Relaxed surfaces of YAgIn2 (I4/mmm)

Miller indices refer to the conventional cell with roughly a = 4.7 Å, c = 16.9 Å. A slab's termination, or an adsorbate's site, needn't be the most stable one. Unless it was free, the lattice is the bulk crystal's, which may come from another functional.

A (118) slab (18 Ag, 36 In and 18 Y atoms), relaxed in r2SCAN+rVV10:
72
Lattice="6.5907 0 0 3.2954 15.5922 0 0 0 31.0051" pbc="T T F"
Y 6.591 1.155 7.795
In 3.296 1.308 7.821
Ag 1.721 3.606 8.436
Ag 4.87 3.606 8.436
In 5.062 11.341 8.661
In 8.12 11.34 8.66
In 3.295 6.043 9.078
Y 6.591 14.043 9.299
Y 6.591 5.994 9.375
In 3.296 13.975 9.372
In 4.923 8.59 9.986
In 8.259 8.588 9.988
Ag 1.652 0.789 10.241
Ag 4.939 0.789 10.242
In 6.591 3.133 10.803
Y 3.296 3.304 11.056
Y 3.296 11.116 11.256
In 6.591 11.389 11.459
Ag 4.87 13.692 11.847
Ag 8.312 13.693 11.847
In 1.663 5.842 12.018
In 4.925 5.845 12.016
In 3.295 0.362 12.581
Y 6.592 0.526 12.818
Y 6.591 8.405 12.879
In 3.296 8.477 13.111
In 1.65 3.056 13.776
In 4.946 3.059 13.773
Ag 4.958 10.821 13.766
Ag 8.225 10.822 13.766
In 3.296 13.174 14.284
Y 6.591 13.321 14.479
Y 3.295 5.608 14.742
In 6.591 5.725 14.874
In 1.648 0.27 15.503
In 4.943 0.27 15.503
Ag 4.977 8.066 15.502
Ag 8.205 8.066 15.503
In 6.591 10.407 16.131
Y 3.295 10.524 16.263
Y 6.59 2.811 16.526
In 3.295 2.958 16.721
Ag 1.633 5.311 17.239
Ag 4.957 5.31 17.239
In 4.941 13.077 17.23
In 8.235 13.073 17.232
In 3.295 7.655 17.894
Y 6.591 7.727 18.126
Y 3.294 0.013 18.187
In 6.591 0.178 18.424
In 4.928 10.29 18.987
In 8.257 10.288 18.989
Ag 1.72 2.44 19.158
Ag 4.869 2.439 19.158
In 6.59 4.743 19.546
Y 3.295 5.016 19.749
Y 3.295 12.828 19.949
In 6.591 13 20.202
Ag 4.939 15.343 20.764
Ag 8.242 15.343 20.763
In 1.668 7.542 21.019
In 4.923 7.544 21.017
In 3.295 2.157 21.633
Y 6.591 10.138 21.63
Y 6.59 2.089 21.706
In 3.296 10.089 21.927
In 1.529 4.791 22.344
In 5.062 4.792 22.345
Ag 4.869 12.526 22.569
Ag 8.312 12.526 22.569
In 3.295 14.824 23.185
Y 6.591 14.978 23.21

A (219) slab (16 Ag, 32 In and 16 Y atoms), relaxed in r2SCAN+rVV10 with the first 24 atoms held:
64
Lattice="10.4209 0 0 -3.1263 12.543 0 0 0 26.0252" pbc="T T F"
In 7.295 3.117 11.11
Y 6.253 0.122 11.343
In 1.042 7.063 11.374
Ag 2.084 9.778 11.456
In 0 3.896 11.802
Ag 5.21 10.557 12.148
In 9.379 0.729 12.23
Y 4.168 7.67 12.26
In 3.126 4.675 12.494
Y 2.084 1.68 12.727
In 7.295 8.622 12.758
Ag -2.084 11.336 12.84
In 6.253 5.454 13.186
Ag 1.042 12.116 13.532
In 5.21 2.287 13.614
Y 0 9.228 13.644
In -1.042 6.234 13.878
Y 8.337 3.239 14.111
In 3.126 10.18 14.141
Ag 7.295 0.352 14.224
In 2.084 7.013 14.57
Ag 0 1.131 14.915
In 1.042 3.845 14.998
Y 6.253 10.787 15.028
In -0.872 11.809 7.895
Ag 7.511 5.978 8.065
Y 6.322 3.017 8.219
In -1.958 8.673 8.161
In 2.088 12.526 8.257
In -0.938 3.867 8.614
Ag 0.012 6.63 8.611
Y 1.067 9.488 8.661
In 8.459 0.864 9.084
In 4.165 10.237 9.346
In 1.027 1.57 9.402
Ag 3.172 7.486 9.374
Y 2.095 4.571 9.533
Ag 6.107 8.188 9.65
In 5.193 5.478 9.863
Y 7.274 11.059 10.013
In 4.114 2.296 10.313
Y 8.306 6.143 10.863
Ag -1.012 9.05 10.862
In 0.025 11.744 10.86
In 5.169 7.791 15.229
Ag 3.06 1.83 15.511
Y 4.207 4.753 15.468
In -1.046 11.648 15.614
In -2.074 8.616 16.037
Y 2.072 12.436 16.381
In 7.331 5.426 16.473
Ag 6.431 2.745 16.702
Y -0.024 6.366 16.836
In 1.11 9.383 16.756
In 8.357 0.713 16.991
Ag 9.417 3.415 17.019
In 4.03 10.07 17.342
Y 1.098 1.316 17.747
Ag 2.02 4.262 17.714
In 3.037 7.044 17.743
Y 6.172 7.9 18.131
In 4.058 2.302 18.18
In 7.148 10.97 18.162
Ag 4.984 4.962 18.251

A (116) slab (10 Ag, 20 In and 10 Y atoms), relaxed in r2SCAN+rVV10 with the first 14 atoms held:
40
Lattice="6.5907 0 0 0 12.9268 0 0 0 25.3232" pbc="T T F"
Ag 1.648 3.943 10.835
Ag 4.943 3.943 10.835
In 3.295 6.325 11.105
Y 0 6.493 11.304
In 1.648 9.146 11.896
In 4.943 9.146 11.896
Y 3.295 11.8 12.489
In 0 11.968 12.688
Ag 1.648 1.423 12.958
Ag 4.943 1.423 12.958
In 0 3.805 13.228
Y 3.295 3.972 13.427
In 1.648 6.626 14.02
In 4.943 6.626 14.02
In 1.77 1.272 7.83
In 4.82 1.272 7.83
In 0 3.999 8.312
Y 3.295 4.015 8.336
Ag 1.527 6.468 8.652
Ag 5.064 6.468 8.652
In 0 8.996 9.004
Y 3.295 8.938 9.237
In 1.651 11.622 9.545
In 4.94 11.622 9.545
Y 0 1.362 10.437
In 3.295 1.56 10.612
Y 0 9.286 14.63
In 3.295 9.448 14.799
Ag 1.659 11.889 15.054
Ag 4.932 11.889 15.054
In 3.295 1.415 15.472
Y 0 1.441 15.572
In 1.538 4.17 16.235
In 5.053 4.17 16.235
Y 3.295 6.797 16.674
In 0 6.898 16.916
Ag 1.645 9.342 17.242
Ag 4.946 9.342 17.242
In 0 11.691 17.448
Y 3.295 11.882 17.518

A (105) slab (16 Ag, 32 In and 16 Y atoms), relaxed in r2SCAN+rVV10:
64
Lattice="9.3207 0 0 -2.3302 14.3216 0 0 0 26.1408" pbc="T T F"
In 4.654 14.274 7.926
In 6.983 3.157 8.327
In 2.359 3.224 8.37
Ag 2.35 6.049 8.406
Ag 6.972 6.026 8.381
Y 6.945 9.216 8.758
Y 2.371 9.255 8.79
In 2.449 12.429 8.921
In 6.869 12.404 8.938
Ag -0.016 4.425 9.263
Y 0.081 1.299 9.409
Ag 4.692 4.423 9.359
Y 4.605 1.3 9.486
In 0.003 7.291 9.548
In 4.656 7.275 9.717
In -0.022 10.566 10.277
In 4.677 10.576 10.396
In 0.002 13.733 10.794
In 4.668 13.813 11.009
Ag 2.302 2.335 11.138
Ag 7.046 2.376 11.078
Y 2.283 5.523 11.239
Y 7.042 5.519 11.238
In 2.165 8.646 11.808
In 7.131 8.659 11.797
Y 2.299 11.783 12.112
Y 7.016 11.818 12.173
In 4.67 3.46 12.284
Ag 0.045 0.565 12.375
In 0.006 3.504 12.419
Ag 4.621 0.479 12.464
In 4.662 6.79 12.978
In -0.001 6.688 13.163
In 4.654 9.974 13.722
Ag 0.039 12.999 13.677
Ag 4.615 12.913 13.765
In -0.01 10.018 13.857
Y 2.361 1.695 14.029
Y 6.965 1.66 13.967
In 2.495 4.832 14.332
In 6.85 4.819 14.344
Y 2.377 7.955 14.902
Y 6.939 7.96 14.903
Ag 2.359 11.143 15.003
Ag 6.936 11.102 15.063
In 6.983 13.987 15.132
In 2.328 14.067 15.347
In -0.017 2.902 15.745
In 4.683 2.913 15.864
In 0.005 6.203 16.424
In 4.657 6.187 16.593
Y 0.056 12.178 16.655
Y 4.58 12.179 16.732
Ag -0.031 9.055 16.782
Ag 4.676 9.053 16.878
In 2.212 1.049 17.22
In 7.112 1.074 17.203
Y 2.289 4.223 17.351
Y 7.036 4.262 17.382
Ag 2.31 7.429 17.735
Ag 7.009 7.452 17.76
In 2.302 10.254 17.771
In 6.998 10.321 17.814
In 6.997 13.526 18.215
